Relaxed structures from a DFT study of NO adsorbed on bare β-Ga2O3(010)

They can include metastable forms and reference structures, such as a clean host or a free molecule. Learned potentials proposed many of the starting structures, and made any amorphous part.

A slab (Ga48NO73, net moment 1 μB), relaxed in r2SCAN+rVV10 with the first 40 atoms held:
122
Lattice="11.595 0 0 -2.9132 11.8541 0 0 0 25" pbc="T T F"
O 1.456 0.069 5.014
O 7.253 0.069 5.014
O 1.499 3.641 5.036
O 7.296 3.641 5.036
O 4.134 3.983 5
O 9.931 3.983 5
O -1.263 7.878 5.001
O 4.535 7.878 5.001
O 1.372 8.219 5.035
O 7.17 8.219 5.035
O 1.415 11.791 5.014
O 7.213 11.791 5.014
Ga 1.415 1.8 5.404
Ga 7.213 1.8 5.404
Ga -0.049 4.481 5.366
Ga 5.748 4.481 5.366
Ga 2.92 7.38 5.366
Ga 8.718 7.38 5.366
Ga 1.456 10.06 5.404
Ga 7.253 10.06 5.404
Ga 4.34 0.983 6.488
Ga 10.137 0.983 6.488
Ga 3.006 4.064 6.47
Ga 8.803 4.064 6.47
Ga -0.135 7.796 6.471
Ga 5.663 7.796 6.471
Ga -1.469 10.877 6.488
Ga 4.329 10.877 6.488
O 0.099 5.854 6.574
O 5.896 5.854 6.574
O 2.772 6.006 6.574
O 8.57 6.006 6.574
O 0.068 2.008 6.723
O 5.866 2.008 6.723
O 2.818 2.07 6.684
O 8.616 2.07 6.684
O 0.053 9.79 6.684
O 5.85 9.79 6.684
O 2.803 9.852 6.723
O 8.6 9.852 6.723
O 4.201 4.103 8.047
O 4.291 0.01 8.091
O 7.283 0.004 8.094
O 1.581 3.907 8.097
O 7.355 3.893 8.135
O 9.988 4.099 8.06
O -1.32 7.75 8.094
O 4.489 7.779 8.055
O 1.291 7.964 8.14
O -1.422 11.832 8.11
O 7.186 11.836 8.063
Ga 1.343 1.898 8.208
Ga 0.022 4.926 8.195
Ga 5.818 4.945 8.202
Ga 8.662 6.887 8.226
Ga 2.859 6.956 8.189
O 7.125 7.964 8.158
Ga 1.535 9.95 8.233
Ga 7.124 1.91 8.266
Ga 7.361 9.937 8.26
Ga 10.132 1.038 9.527
Ga 8.812 3.967 9.542
Ga 3.019 4.083 9.518
Ga 4.301 1.049 9.597
O 2.773 2.122 9.609
O 8.598 2.082 9.578
Ga -0.151 7.806 9.602
Ga 5.647 7.861 9.556
Ga -1.427 10.805 9.65
Ga 4.358 10.86 9.612
O 5.92 1.886 9.748
O 0.106 1.991 9.659
O 2.793 5.973 9.718
O 5.868 5.957 9.717
O 0.118 9.756 9.669
O 5.9 9.804 9.67
O 2.772 9.922 9.691
O -0.01 5.879 9.751
O 8.647 5.863 9.766
O 8.534 9.988 9.753
O 4.238 3.99 11.031
O 4.247 0.007 11.097
O 1.569 0.096 11.068
O 1.476 3.871 11.127
O 4.407 7.917 11.09
O 10.014 0.155 11.154
Ga 1.381 1.963 11.15
O 10.048 3.699 11.23
O 7.174 3.77 11.239
O -1.35 7.868 11.153
O 7.212 8.047 11.186
Ga 1.596 9.973 11.234
O 4.421 11.83 11.225
Ga -0.075 4.882 11.332
Ga 5.748 5.002 11.324
Ga 8.679 6.905 11.346
O 1.315 7.995 11.257
Ga 2.869 6.903 11.356
Ga 7.434 10.039 11.371
Ga 6.775 1.831 11.491
Ga 10.066 1.633 12.264
Ga 2.944 4.075 12.387
Ga 5.762 7.779 12.405
Ga 8.581 4.089 12.463
Ga -0.091 7.572 12.514
Ga 4.308 10.478 12.461
Ga 4.053 0.94 12.678
O 2.756 2.246 12.663
O 0.203 1.535 12.781
O -0.027 5.836 12.846
O 2.87 5.809 12.795
O 8.677 5.821 12.789
O 5.814 6.045 12.797
O 5.855 9.62 12.764
O 2.693 9.925 12.755
N 0.1 10.108 12.809
O 8.58 10.17 12.8
Ga -2.002 11.601 12.763
O 5.671 1.654 12.933
O 8.524 2.279 12.914
O -0.146 11.345 13.461
O -0.135 9.107 13.624

A slab (Ga48NO73, net moment 1 μB), relaxed in r2SCAN+rVV10 with the first 40 atoms held:
122
Lattice="11.595 0 0 -2.9132 11.8541 0 0 0 25" pbc="T T F"
O 1.456 0.069 5.014
O 7.253 0.069 5.014
O 1.499 3.641 5.036
O 7.296 3.641 5.036
O 4.134 3.983 5
O 9.931 3.983 5
O -1.263 7.878 5.001
O 4.535 7.878 5.001
O 1.372 8.219 5.035
O 7.17 8.219 5.035
O 1.415 11.791 5.014
O 7.213 11.791 5.014
Ga 1.415 1.8 5.404
Ga 7.213 1.8 5.404
Ga -0.049 4.481 5.366
Ga 5.748 4.481 5.366
Ga 2.92 7.38 5.366
Ga 8.718 7.38 5.366
Ga 1.456 10.06 5.404
Ga 7.253 10.06 5.404
Ga 4.34 0.983 6.488
Ga 10.137 0.983 6.488
Ga 3.006 4.064 6.47
Ga 8.803 4.064 6.47
Ga -0.135 7.796 6.471
Ga 5.663 7.796 6.471
Ga -1.469 10.877 6.488
Ga 4.329 10.877 6.488
O 0.099 5.854 6.574
O 5.896 5.854 6.574
O 2.772 6.006 6.574
O 8.57 6.006 6.574
O 0.068 2.008 6.723
O 5.866 2.008 6.723
O 2.818 2.07 6.684
O 8.616 2.07 6.684
O 0.053 9.79 6.684
O 5.85 9.79 6.684
O 2.803 9.852 6.723
O 8.6 9.852 6.723
O 4.292 0.01 8.095
O 7.29 0.003 8.088
O 10.09 0.003 8.089
O 1.563 3.88 8.124
O 7.355 3.879 8.133
O 4.189 4.077 8.056
O 9.982 4.072 8.058
O -1.317 7.783 8.057
O 4.483 7.788 8.059
O 1.308 7.979 8.124
O 7.112 7.98 8.132
O -1.42 11.85 8.095
Ga 1.327 1.905 8.243
Ga 7.121 1.908 8.25
Ga 0.008 4.917 8.192
Ga 5.806 4.928 8.198
Ga 2.863 6.942 8.192
Ga 8.66 6.931 8.198
Ga 1.544 9.956 8.243
Ga 7.345 9.952 8.25
Ga 3.006 4.032 9.544
Ga -0.134 7.828 9.544
Ga 4.315 1.021 9.611
Ga 10.116 1.013 9.599
Ga 8.804 4.013 9.551
Ga 5.662 7.848 9.551
Ga -1.443 10.839 9.61
Ga 4.351 10.847 9.598
O 0.134 1.878 9.73
O 5.937 1.861 9.744
O 2.765 2.066 9.666
O 8.566 2.057 9.665
O 0.039 5.921 9.707
O 2.833 5.939 9.708
O 5.842 5.942 9.71
O 8.625 5.918 9.71
O 0.107 9.794 9.666
O 5.9 9.803 9.663
O 2.738 9.982 9.73
O 8.529 9.999 9.744
O 7.286 3.846 11.136
O 1.502 3.865 11.125
O 10.056 3.916 11.086
O 4.259 3.951 11.057
O -1.386 7.909 11.057
O 4.412 7.945 11.086
O 1.371 7.995 11.124
O 7.183 8.015 11.136
O 4.22 0.048 11.201
O 10.026 0.078 11.22
O -1.348 11.813 11.2
O 4.441 11.782 11.219
Ga 1.31 1.888 11.313
Ga -0.018 4.955 11.314
Ga 5.784 4.962 11.31
Ga 2.891 6.906 11.314
Ga 8.684 6.898 11.31
Ga 1.563 9.973 11.313
Ga 7.073 1.861 11.351
Ga 7.396 9.999 11.353
Ga 10.165 1.454 12.425
Ga 2.931 4.133 12.383
Ga 8.7 4.124 12.395
Ga -0.057 7.728 12.382
Ga 5.769 7.736 12.395
Ga 4.304 10.406 12.424
Ga 4.337 1.32 12.511
Ga -1.464 10.544 12.512
O 0.198 1.906 12.807
O 5.947 1.892 12.823
O 2.835 2.301 12.752
O 8.616 2.286 12.773
O 2.878 5.86 12.788
O 8.669 5.855 12.786
O -0.003 6.001 12.788
O 5.801 6.006 12.785
O 0.038 9.561 12.75
O 5.853 9.574 12.774
O 2.675 9.955 12.807
O 8.522 9.969 12.825
N 2.895 0 14.018
O -0.012 11.846 15.158

A slab (Ga48NO73, net moment 1 μB), relaxed in r2SCAN+rVV10 with the first 40 atoms held:
122
Lattice="11.595 0 0 -2.9132 11.8541 0 0 0 25" pbc="T T F"
O 1.456 0.069 5.014
O 7.253 0.069 5.014
O 1.499 3.641 5.036
O 7.296 3.641 5.036
O 4.134 3.983 5
O 9.931 3.983 5
O -1.263 7.878 5.001
O 4.535 7.878 5.001
O 1.372 8.219 5.035
O 7.17 8.219 5.035
O 1.415 11.791 5.014
O 7.213 11.791 5.014
Ga 1.415 1.8 5.404
Ga 7.213 1.8 5.404
Ga -0.049 4.481 5.366
Ga 5.748 4.481 5.366
Ga 2.92 7.38 5.366
Ga 8.718 7.38 5.366
Ga 1.456 10.06 5.404
Ga 7.253 10.06 5.404
Ga 4.34 0.983 6.488
Ga 10.137 0.983 6.488
Ga 3.006 4.064 6.47
Ga 8.803 4.064 6.47
Ga -0.135 7.796 6.471
Ga 5.663 7.796 6.471
Ga -1.469 10.877 6.488
Ga 4.329 10.877 6.488
O 0.099 5.854 6.574
O 5.896 5.854 6.574
O 2.772 6.006 6.574
O 8.57 6.006 6.574
O 0.068 2.008 6.723
O 5.866 2.008 6.723
O 2.818 2.07 6.684
O 8.616 2.07 6.684
O 0.053 9.79 6.684
O 5.85 9.79 6.684
O 2.803 9.852 6.723
O 8.6 9.852 6.723
O 4.209 4.097 8.042
O 9.999 4.091 8.044
O 4.28 0.013 8.1
O 7.287 0.01 8.092
O 1.582 3.895 8.105
O 7.355 3.889 8.146
O -1.329 7.765 8.071
O 4.484 7.773 8.054
O 1.29 7.97 8.122
O -1.425 11.829 8.116
O 7.185 11.844 8.076
Ga 1.329 1.892 8.22
Ga 0.029 4.921 8.193
Ga 5.822 4.949 8.207
Ga 8.654 6.901 8.217
Ga 2.854 6.952 8.187
O 7.114 7.968 8.154
Ga 1.534 9.956 8.215
Ga 7.111 1.915 8.276
Ga 7.356 9.942 8.262
Ga 8.85 3.977 9.535
Ga 3.031 4.064 9.51
Ga 4.269 1.017 9.633
Ga 10.108 1.04 9.555
O 2.755 2.115 9.63
O 8.582 2.086 9.595
Ga -0.154 7.806 9.563
Ga 5.638 7.856 9.556
Ga 4.372 10.867 9.608
O 0.095 1.965 9.682
O 0 5.898 9.728
O 8.619 5.873 9.742
O 2.796 5.953 9.706
O 5.858 5.951 9.733
O 0.119 9.761 9.67
O 5.895 9.793 9.664
O 2.781 9.935 9.663
Ga -1.434 10.805 9.656
O 5.894 1.852 9.759
O 8.535 9.975 9.755
O 4.223 3.988 11.034
O 1.57 0.077 11.09
O -1.382 7.873 11.094
O 4.395 7.924 11.088
O 9.981 0.088 11.153
Ga 1.343 1.957 11.186
O 10.023 3.828 11.157
O 1.42 3.874 11.169
O 1.331 7.984 11.168
O 7.206 8.043 11.207
Ga 1.606 9.946 11.176
O 1.284 11.823 11.15
O 4.395 11.807 11.24
O 7.144 3.733 11.291
Ga -0.088 4.957 11.344
Ga 5.743 4.985 11.343
Ga 2.871 6.885 11.338
Ga 8.671 6.88 11.339
Ga 7.455 10.007 11.38
Ga 6.746 1.815 11.492
Ga 10.054 1.415 12.408
Ga 2.917 4.077 12.38
Ga 8.614 4.062 12.435
Ga -0.092 7.697 12.434
Ga 5.746 7.768 12.414
Ga 4.258 10.427 12.451
O 2.743 2.25 12.648
Ga 4.039 0.938 12.734
O 2.625 9.903 12.731
O 0.202 1.456 12.828
O 2.848 5.812 12.789
O 8.641 5.802 12.783
O -0.042 5.972 12.837
O 5.777 6.038 12.809
O -0.075 9.551 12.846
O 5.812 9.601 12.794
O 8.547 10.182 12.846
Ga -1.916 11.528 12.795
O 8.578 2.256 12.921
O 5.67 1.627 12.953
O -0.178 11.565 13.708
N 0.179 10.219 13.998

A slab (Ga48NO73, net moment 1 μB), relaxed in r2SCAN+rVV10 with the first 40 atoms held:
122
Lattice="11.595 0 0 -2.9132 11.8541 0 0 0 25" pbc="T T F"
O 1.456 0.069 5.014
O 7.253 0.069 5.014
O 1.499 3.641 5.036
O 7.296 3.641 5.036
O 4.134 3.983 5
O 9.931 3.983 5
O -1.263 7.878 5.001
O 4.535 7.878 5.001
O 1.372 8.219 5.035
O 7.17 8.219 5.035
O 1.415 11.791 5.014
O 7.213 11.791 5.014
Ga 1.415 1.8 5.404
Ga 7.213 1.8 5.404
Ga -0.049 4.481 5.366
Ga 5.748 4.481 5.366
Ga 2.92 7.38 5.366
Ga 8.718 7.38 5.366
Ga 1.456 10.06 5.404
Ga 7.253 10.06 5.404
Ga 4.34 0.983 6.488
Ga 10.137 0.983 6.488
Ga 3.006 4.064 6.47
Ga 8.803 4.064 6.47
Ga -0.135 7.796 6.471
Ga 5.663 7.796 6.471
Ga -1.469 10.877 6.488
Ga 4.329 10.877 6.488
O 0.099 5.854 6.574
O 5.896 5.854 6.574
O 2.772 6.006 6.574
O 8.57 6.006 6.574
O 0.068 2.008 6.723
O 5.866 2.008 6.723
O 2.818 2.07 6.684
O 8.616 2.07 6.684
O 0.053 9.79 6.684
O 5.85 9.79 6.684
O 2.803 9.852 6.723
O 8.6 9.852 6.723
O 4.303 0.003 8.073
O 7.283 0 8.092
O 10.096 0.014 8.095
O 7.376 3.89 8.114
O 4.162 4.082 8.077
O 9.986 4.094 8.068
O -1.333 7.757 8.053
O 4.492 7.789 8.064
O 1.299 7.969 8.133
O 7.102 7.982 8.126
O -1.413 11.849 8.095
Ga 7.153 1.915 8.234
O 1.545 3.883 8.156
Ga 0.009 4.94 8.206
Ga 5.8 4.899 8.179
Ga 8.633 6.918 8.206
Ga 2.873 6.954 8.179
Ga 1.54 9.948 8.238
Ga 7.335 9.955 8.243
Ga 1.32 1.911 8.256
Ga 4.335 1.095 9.536
Ga -0.193 7.806 9.545
Ga 10.135 1.015 9.617
Ga 2.989 4.031 9.596
Ga 8.824 4.04 9.569
Ga 5.689 7.832 9.58
O 0.07 9.749 9.644
Ga -1.48 10.815 9.591
Ga 4.336 10.832 9.599
O 5.942 1.943 9.7
O 2.766 2.078 9.656
O 8.587 2.073 9.658
O 2.771 5.935 9.698
O 5.846 5.922 9.67
O 8.624 5.95 9.749
O 5.898 9.824 9.665
O 2.734 9.947 9.741
O 8.501 9.966 9.738
O 0.177 1.837 9.775
O 0.055 5.915 9.753
O 4.106 0.004 10.979
O 4.38 7.928 10.999
O 7.368 3.877 11.12
O 10.127 3.898 11.088
O 4.263 4.058 11.09
O -1.416 7.917 11.106
O 10.012 0.09 11.238
Ga 2.856 6.952 11.213
O 7.059 8.027 11.162
O 1.391 8.078 11.192
Ga 1.444 10.015 11.238
O -1.417 11.672 11.235
O 4.421 11.838 11.168
Ga 7.106 1.919 11.299
O 1.644 3.819 11.263
Ga 0.078 4.88 11.348
Ga 5.849 4.979 11.277
Ga 7.243 9.985 11.319
Ga 1.413 1.742 11.359
Ga 8.577 6.948 11.363
Ga 10.217 1.482 12.427
Ga 8.772 4.145 12.41
Ga -0.067 7.702 12.403
Ga -1.61 10.302 12.435
Ga 4.572 0.822 12.544
Ga 3.128 3.712 12.507
Ga 5.494 7.738 12.53
Ga 4.167 10.646 12.534
O 3.011 1.89 12.682
O 5.942 1.909 12.72
O 0.319 6.004 12.749
O 6.031 6.022 12.703
O 0.256 1.914 12.803
O 8.667 2.315 12.789
O 8.896 5.875 12.791
O -0.017 9.541 12.785
O 5.613 9.637 12.753
O 8.353 9.868 12.81
O 2.415 10.731 12.872
N 3.225 6.337 13.024
O 3.176 5.151 13.671
O 3.835 7.295 13.671
